Relaxed structures from a DFT study of the Σ17 (410)[001] symmetric tilt grain boundary in rock-salt TiN

They can include metastable forms and reference structures, such as a clean host or a free molecule. Learned potentials proposed many of the starting structures, and made any amorphous part.

One form of the boundary (46 N and 46 Ti atoms), relaxed in r2SCAN:
92
Lattice="4.2322 0 0 -2.1161 8.7249 0 0 0 26.163" pbc="T T T"
Ti 1.058 0 -0.001
N 3.174 0 -0.001
N -1.058 6.662 0.496
Ti 1.058 6.674 0.545
N 1.058 4.616 1.006
Ti -1.058 4.622 1.072
N 3.174 2.563 1.533
Ti 1.058 2.582 1.567
N 1.058 0.512 2.042
Ti 3.174 0.533 2.007
Ti -1.058 7.178 2.546
N 1.058 7.193 2.577
N -1.058 5.133 3.104
Ti 1.058 5.112 3.052
N 1.058 3.05 3.614
Ti 3.174 3.006 3.663
Ti 1.058 0.931 3.99
N 3.174 1 4.105
Ti 1.058 7.702 4.494
N -1.058 7.756 4.68
Ti -1.058 5.752 5.032
N 1.058 5.73 5.229
N 3.174 3.669 5.569
Ti 1.058 3.799 5.56
N 1.058 3.669 7.51
Ti 3.174 3.799 7.519
N -1.058 5.73 7.849
Ti 1.058 5.752 8.046
N 1.058 7.756 8.399
Ti -1.058 7.702 8.585
N 1.058 1 8.974
Ti 3.174 0.931 9.088
Ti 1.058 3.006 9.416
N 3.174 3.05 9.465
Ti -1.058 5.112 10.027
N 1.058 5.133 9.974
N -1.058 7.193 10.502
Ti 1.058 7.178 10.532
N 3.174 0.512 11.037
Ti 1.058 0.533 11.071
N 1.058 2.563 11.546
Ti 3.174 2.582 11.512
Ti 1.058 4.622 12.007
N -1.058 4.616 12.073
Ti -1.058 6.674 12.534
N 1.058 6.662 12.583
N 1.058 0 13.08
Ti 3.174 0 13.08
Ti 1.058 2.051 13.627
N 3.174 2.063 13.578
N 1.058 4.109 14.087
Ti 3.174 4.102 14.153
Ti 1.058 6.143 14.648
N -1.058 6.162 14.615
Ti -1.058 8.192 15.089
N 1.058 8.212 15.123
Ti 3.174 1.547 15.628
N 1.058 1.532 15.658
Ti 1.058 3.613 16.134
N 3.174 3.591 16.186
Ti -1.058 5.719 16.744
N 1.058 5.675 16.695
Ti 1.058 7.794 17.072
N -1.058 7.725 17.187
Ti 1.058 1.023 17.576
N 3.174 0.969 17.762
Ti 3.174 2.973 18.114
N 1.058 2.994 18.311
Ti 1.058 4.926 18.641
N -1.058 5.056 18.65
Ti -1.058 4.926 20.6
N 1.058 5.056 20.591
N 3.174 2.994 20.931
Ti 1.058 2.973 21.128
N 1.058 0.969 21.48
Ti 3.174 1.023 21.666
N 1.058 7.725 22.055
Ti -1.058 7.794 22.17
N -1.058 5.675 22.547
Ti 1.058 5.719 22.497
N 1.058 3.591 23.056
Ti 3.174 3.613 23.108
Ti 1.058 1.547 23.614
N 3.174 1.532 23.584
N -1.058 8.212 24.118
Ti 1.058 8.192 24.153
Ti -1.058 6.143 24.593
N 1.058 6.162 24.627
Ti 1.058 4.102 25.088
N 3.174 4.109 25.154
Ti 3.174 2.051 25.615
N 1.058 2.063 25.664

One form of the boundary (50 N and 50 Ti atoms), relaxed in r2SCAN:
100
Lattice="4.2322 0 0 -2.1161 8.7249 0 0 0 27.1447" pbc="T T T"
N 1.058 7.941 0.038
N -1.058 5.863 0.479
Ti 1.058 5.875 0.498
N 1.058 3.81 0.98
Ti 3.174 3.824 1.029
Ti 1.058 1.758 1.494
N 3.174 1.779 1.538
N -1.058 8.452 2.054
Ti 1.058 8.482 2.105
N 1.058 6.376 2.535
Ti -1.058 6.4 2.559
Ti 1.058 4.262 3.021
N 3.174 4.334 3.041
N 1.058 2.283 3.596
Ti 3.174 2.289 3.597
Ti 1.058 0.299 4.117
N 3.174 0.259 4.167
Ti 1.058 6.831 4.604
N -1.058 6.89 4.569
Ti -1.058 4.797 4.988
N 1.058 4.813 5.016
N 3.174 2.941 5.92
Ti 3.174 0.766 6.111
Ti 1.058 3.166 6.148
N 1.058 0.729 6.301
Ti -1.058 7.369 6.514
N 1.058 7.414 6.522
N 1.058 4.318 7.818
Ti -1.058 4.452 7.876
N -1.058 6.483 8.378
Ti 1.058 6.571 8.368
N 1.058 8.554 9.009
Ti -1.058 8.563 9.106
N 1.058 1.802 9.498
Ti 3.174 1.755 9.607
Ti 1.058 3.809 9.853
N 3.174 3.864 9.864
Ti -1.058 5.91 10.4
N 1.058 5.918 10.425
N -1.058 7.975 11.012
Ti 1.058 7.954 11.06
N 3.174 1.314 11.534
Ti 1.058 1.342 11.569
N 1.058 3.375 11.992
Ti 3.174 3.393 11.977
N -1.058 5.424 12.511
Ti 1.058 5.401 12.514
Ti -1.058 7.465 13.034
N 1.058 7.46 13.063
N 1.058 0.784 13.61
Ti 3.174 0.813 13.557
Ti 1.058 2.85 14.07
N 3.174 2.862 14.052
Ti -1.058 4.901 14.601
N 1.058 4.914 14.552
N -1.058 6.946 15.111
Ti 1.058 6.967 15.066
N 3.174 0.273 15.626
Ti 1.058 0.243 15.678
N 1.058 2.349 16.108
Ti 3.174 2.325 16.131
N -1.058 4.391 16.613
Ti 1.058 4.463 16.594
Ti -1.058 6.436 17.17
N 1.058 6.442 17.168
Ti 1.058 8.426 17.689
N -1.058 8.466 17.739
N 3.174 1.834 18.142
Ti 1.058 1.894 18.176
N 1.058 3.912 18.588
Ti 3.174 3.927 18.56
N -1.058 5.784 19.493
Ti 1.058 5.559 19.72
Ti -1.058 7.959 19.683
N 1.058 7.996 19.873
N 1.058 1.311 20.094
Ti 3.174 1.356 20.086
Ti 3.174 4.273 21.448
N 1.058 4.407 21.39
Ti 1.058 2.154 21.94
N 3.174 2.242 21.95
N 1.058 0.171 22.581
Ti 3.174 0.162 22.678
N 1.058 6.923 23.07
Ti -1.058 6.97 23.179
N -1.058 4.861 23.436
Ti 1.058 4.916 23.425
N 1.058 2.807 23.997
Ti 3.174 2.815 23.972
N 3.174 0.75 24.584
Ti 1.058 0.771 24.633
N -1.058 7.41 25.107
Ti 1.058 7.383 25.142
Ti -1.058 5.332 25.55
N 1.058 5.349 25.564
Ti 1.058 3.324 26.086
N 3.174 3.301 26.083
N 1.058 1.264 26.635
Ti 3.174 1.26 26.607
Ti -1.058 7.912 27.129

One form of the boundary (46 N and 46 Ti atoms), relaxed in r2SCAN:
92
Lattice="4.2322 0 0 -2.1161 8.7249 0 0 0 25.0621" pbc="T T T"
Ti 0 5.145 0.514
N 2.116 5.166 0.482
N 0 3.114 1
Ti 2.116 3.116 1.027
N 2.116 1.079 1.538
Ti 0 1.105 1.556
N 2.116 7.747 2.014
Ti 0 7.755 1.97
N 0 5.676 2.537
Ti 2.116 5.658 2.503
Ti 0 3.611 3.132
N 2.116 3.617 3.096
Ti 2.116 1.499 3.65
N 0 1.568 3.664
Ti 2.116 8.186 3.947
N 0 8.23 4.052
Ti 0 6.278 4.439
N 2.116 6.254 4.54
N 0 4.178 5.146
Ti 2.116 4.225 5.162
N 2.116 2.036 5.708
Ti 0 2.139 5.656
Ti 0 5.036 7.011
N 2.116 5.081 7.001
N 0 7.115 7.209
Ti 2.116 0.858 7.371
Ti 2.116 7.149 7.401
N 0 0.626 7.587
Ti 0 2.483 8.53
N 2.116 2.496 8.501
Ti 2.116 4.516 8.921
N 0 4.567 8.959
Ti 0 6.694 9.409
N 2.116 6.657 9.352
N 0 8.683 9.92
Ti 2.116 8.688 9.892
Ti 2.116 1.938 10.483
N 0 2.005 10.477
Ti 0 4.084 10.981
N 2.116 4.056 10.997
Ti 2.116 6.17 11.401
N 0 6.129 11.473
Ti 0 8.142 12.023
N 2.116 8.172 11.98
Ti 0 1.481 12.501
N 2.116 1.493 12.504
N 0 3.559 13.013
Ti 2.116 3.58 13.046
N 2.116 5.611 13.532
Ti 0 5.609 13.558
N 0 7.646 14.069
Ti 2.116 7.62 14.087
N 0 0.978 14.545
Ti 2.116 0.97 14.501
Ti 0 3.066 15.034
N 2.116 3.048 15.068
N 0 5.108 15.627
Ti 2.116 5.114 15.663
Ti 0 7.226 16.181
N 2.116 7.157 16.195
Ti 0 0.539 16.478
N 2.116 0.495 16.583
Ti 2.116 2.447 16.97
N 0 2.471 17.071
Ti 0 4.5 17.693
N 2.116 4.547 17.677
Ti 2.116 6.586 18.187
N 0 6.689 18.239
N 0 3.644 19.532
Ti 2.116 3.689 19.542
N 2.116 1.61 19.74
Ti 0 1.576 19.932
Ti 0 7.867 19.902
N 2.116 8.099 20.118
N 0 6.228 21.033
Ti 2.116 6.242 21.061
Ti 0 4.209 21.452
N 2.116 4.158 21.49
Ti 2.116 2.03 21.941
N 0 2.068 21.883
Ti 0 0.037 22.423
N 2.116 0.042 22.451
N 2.116 6.719 23.009
Ti 0 6.787 23.014
Ti 2.116 4.641 23.512
N 0 4.669 23.528
Ti 0 2.555 23.932
N 2.116 2.596 24.004
N 0 0.553 24.511
Ti 2.116 0.583 24.554
N 0 7.231 25.035
Ti 2.116 7.244 25.032

The boundary's supercell (92 N and 92 Ti atoms), relaxed in r2SCAN:
184
Lattice="8.4644 0 0 2.1161 8.7249 0 0 0 26.163" pbc="T T T"
Ti 7.406 8.72 -0.002
N 3.175 6.657 0.495
Ti 5.29 6.671 0.545
N 7.407 6.657 0.495
Ti 9.523 6.67 0.545
N 5.291 4.612 1.005
N 9.523 4.612 1.005
Ti 3.175 4.617 1.074
Ti 7.406 4.617 1.074
N 3.174 2.557 1.532
N 7.406 2.557 1.533
Ti 1.057 2.575 1.567
Ti 5.29 2.575 1.568
N 1.059 0.507 2.039
Ti 3.176 0.527 2.013
N 5.291 0.508 2.039
Ti 7.406 0.528 2.013
Ti 3.173 7.174 2.549
Ti 7.405 7.174 2.549
N 5.289 7.188 2.575
N 9.521 7.188 2.575
N 3.174 5.128 3.104
Ti 5.29 5.108 3.057
N 7.406 5.129 3.104
Ti 9.523 5.107 3.056
N 1.057 3.045 3.612
N 5.289 3.045 3.612
Ti 3.172 3.005 3.662
Ti 7.405 3.004 3.662
Ti 1.058 0.926 3.993
Ti 5.289 0.926 3.993
N 3.173 0.998 4.106
N 7.406 0.998 4.106
Ti 5.29 7.696 4.496
Ti 9.522 7.697 4.496
N 3.174 7.754 4.685
N 7.407 7.754 4.685
Ti 3.174 5.748 5.031
Ti 7.406 5.748 5.031
N 5.29 5.727 5.228
N 9.522 5.727 5.227
N 3.173 3.662 5.569
N 7.405 3.662 5.569
Ti 1.057 3.796 5.561
Ti 5.29 3.795 5.561
N 1.056 3.672 7.509
N 5.289 3.671 7.509
Ti 3.174 3.802 7.517
Ti 7.406 3.802 7.517
N 3.173 5.735 7.846
N 7.406 5.735 7.846
Ti 5.29 5.756 8.044
Ti 9.522 5.756 8.044
N 5.291 7.763 8.389
N 9.523 7.763 8.39
Ti 3.174 7.706 8.579
Ti 7.406 7.706 8.579
N 1.057 1.007 8.97
N 5.289 1.007 8.97
Ti 3.174 0.936 9.082
Ti 7.405 0.936 9.082
Ti 1.057 3.012 9.415
Ti 5.289 3.014 9.416
N 3.173 3.055 9.464
N 7.406 3.055 9.464
Ti 3.174 5.118 10.019
N 5.29 5.139 9.972
Ti 7.407 5.119 10.02
N 9.523 5.139 9.971
N 3.173 7.198 10.5
Ti 5.289 7.184 10.526
N 7.405 7.198 10.5
Ti 9.521 7.184 10.526
N 3.175 0.518 11.036
N 7.407 0.518 11.037
Ti 1.058 0.537 11.063
Ti 5.292 0.537 11.062
N 1.058 2.567 11.543
Ti 3.173 2.585 11.508
N 5.29 2.567 11.543
Ti 7.406 2.585 11.509
Ti 5.29 4.627 12.002
Ti 9.523 4.627 12.002
N 3.175 4.622 12.071
N 7.407 4.622 12.07
Ti 3.175 6.68 12.53
Ti 7.406 6.681 12.53
N 5.291 6.667 12.58
N 9.523 6.667 12.58
N 1.058 0.005 13.079
Ti 3.174 0.005 13.079
N 5.29 0.005 13.079
Ti 7.406 0.005 13.077
Ti 1.058 2.055 13.627
N 3.173 2.068 13.577
Ti 5.29 2.054 13.627
N 7.406 2.068 13.577
N 1.057 4.113 14.086
N 5.29 4.113 14.087
Ti 3.175 4.108 14.156
Ti 7.406 4.108 14.155
Ti 5.291 6.15 14.649
Ti 9.523 6.15 14.648
N 3.174 6.168 14.614
N 7.407 6.168 14.614
Ti 3.174 8.197 15.094
N 5.29 8.217 15.12
Ti 7.404 8.198 15.095
N 9.522 8.217 15.12
Ti 3.175 1.551 15.63
Ti 7.408 1.551 15.63
N 1.059 1.537 15.657
N 5.291 1.537 15.657
Ti 1.058 3.618 16.137
Ti 5.29 3.617 16.138
N 3.174 3.596 16.185
N 7.406 3.596 16.185
Ti 3.175 5.721 16.744
N 5.291 5.68 16.694
Ti 7.408 5.72 16.744
N 9.523 5.68 16.694
Ti 5.291 7.798 17.075
Ti 9.523 7.799 17.074
N 3.175 7.727 17.187
N 7.408 7.727 17.187
Ti 1.058 1.028 17.577
Ti 5.291 1.029 17.578
N 3.174 0.971 17.767
N 7.406 0.971 17.767
Ti 3.175 2.977 18.112
Ti 7.407 2.977 18.112
N 1.059 2.998 18.309
N 5.291 2.997 18.309
Ti 5.291 4.929 18.643
Ti 9.523 4.929 18.642
N 3.176 5.063 18.651
N 7.408 5.063 18.65
Ti 3.175 4.922 20.599
Ti 7.407 4.923 20.598
N 5.292 5.054 20.591
N 9.524 5.053 20.591
N 3.175 2.989 20.927
N 7.407 2.99 20.927
Ti 1.058 2.969 21.126
Ti 5.29 2.969 21.126
N 1.058 0.962 21.471
N 5.29 0.962 21.471
Ti 3.174 1.019 21.66
Ti 7.407 1.019 21.661
N 5.292 7.718 22.051
N 9.523 7.718 22.051
Ti 3.175 7.789 22.164
Ti 7.407 7.789 22.163
N 3.175 5.67 22.546
Ti 5.292 5.711 22.497
N 7.407 5.67 22.546
Ti 9.523 5.712 22.496
N 1.058 3.586 23.053
Ti 3.174 3.606 23.101
N 5.29 3.586 23.053
Ti 7.406 3.607 23.101
Ti 1.059 1.54 23.608
N 3.175 1.527 23.581
Ti 5.291 1.541 23.608
N 7.407 1.527 23.581
N 3.174 8.207 24.118
Ti 5.288 8.188 24.144
N 7.406 8.207 24.118
Ti 9.522 8.188 24.144
Ti 3.174 6.139 24.59
Ti 7.407 6.139 24.59
N 5.29 6.158 24.625
N 9.523 6.158 24.625
Ti 1.058 4.097 25.084
Ti 5.29 4.097 25.083
N 3.174 4.103 25.152
N 7.406 4.103 25.152
Ti 3.174 2.044 25.611
Ti 7.406 2.045 25.611
N 1.057 2.058 25.662
N 5.29 2.058 25.662
Ti 3.174 8.72 26.159
N 5.29 8.72 26.16
N 9.522 8.72 26.16

The cleaved cell (46 N and 46 Ti atoms), relaxed in r2SCAN:
92
Lattice="4.2322 0 0 -2.1161 8.7249 0 0 0 39.163" pbc="T T F"
N 1.059 3.779 7.35
Ti 3.175 3.847 7.512
N -1.057 5.721 7.879
Ti 1.059 5.702 8.072
N 1.059 7.734 8.371
Ti -1.057 7.683 8.57
N 1.059 0.988 8.902
Ti 3.175 0.921 9.03
Ti 1.059 2.974 9.286
N 3.175 3.066 9.346
Ti -1.057 5.117 9.99
N 1.059 5.125 9.953
N -1.057 7.192 10.48
Ti 1.059 7.192 10.512
Ti 1.059 0.536 11.023
N 3.175 0.522 10.983
Ti 3.175 2.591 11.41
N 1.059 2.571 11.467
N -1.057 4.614 12.033
Ti 1.059 4.612 11.964
Ti -1.057 6.673 12.495
N 1.059 6.663 12.547
N 1.059 0.004 13.029
Ti 3.175 0.01 13.032
N 3.175 2.069 13.51
Ti 1.059 2.056 13.574
N 1.059 4.11 14.038
Ti 3.175 4.101 14.106
Ti 1.059 6.147 14.603
N -1.057 6.163 14.571
Ti -1.057 8.201 15.039
N 1.059 8.214 15.076
N 1.059 1.537 15.601
Ti 3.175 1.548 15.581
Ti 1.059 3.618 16.082
N 3.175 3.594 16.135
Ti -1.057 5.719 16.7
N 1.059 5.679 16.655
Ti 1.059 7.794 17.025
N -1.057 7.729 17.136
Ti 1.059 1.028 17.52
N 3.175 0.972 17.71
Ti 3.175 2.977 18.058
N 1.059 2.996 18.257
Ti 1.059 4.924 18.6
N -1.057 5.053 18.61
Ti -1.057 4.924 20.563
N 1.059 5.053 20.553
N 3.175 2.996 20.906
Ti 1.059 2.977 21.105
N 1.059 0.972 21.453
Ti 3.175 1.028 21.643
N 1.059 7.729 22.027
Ti -1.057 7.794 22.138
N -1.057 5.679 22.508
Ti 1.059 5.719 22.463
N 1.059 3.594 23.028
Ti 3.175 3.618 23.081
Ti 1.059 1.548 23.582
N 3.175 1.537 23.562
N -1.057 8.214 24.087
Ti 1.059 8.201 24.124
Ti -1.057 6.147 24.56
N 1.059 6.163 24.592
Ti 1.059 4.101 25.057
N 3.175 4.11 25.125
Ti 3.175 2.056 25.589
N 1.059 2.069 25.653
Ti 1.059 0.01 26.131
N 3.175 0.004 26.134
N -1.057 6.663 26.616
Ti 1.059 6.673 26.668
N 1.059 4.614 27.13
Ti -1.057 4.612 27.199
N 3.175 2.571 27.696
Ti 1.059 2.591 27.753
Ti 3.175 0.536 28.14
N 1.059 0.522 28.18
Ti -1.057 7.192 28.651
N 1.059 7.192 28.683
N -1.057 5.125 29.21
Ti 1.059 5.117 29.173
N 1.059 3.066 29.817
Ti 3.175 2.974 29.877
Ti 1.059 0.921 30.133
N 3.175 0.988 30.261
Ti 1.059 7.683 30.593
N -1.057 7.734 30.792
Ti -1.057 5.702 31.091
N 1.059 5.721 31.284
Ti 1.059 3.847 31.651
N 3.175 3.779 31.813
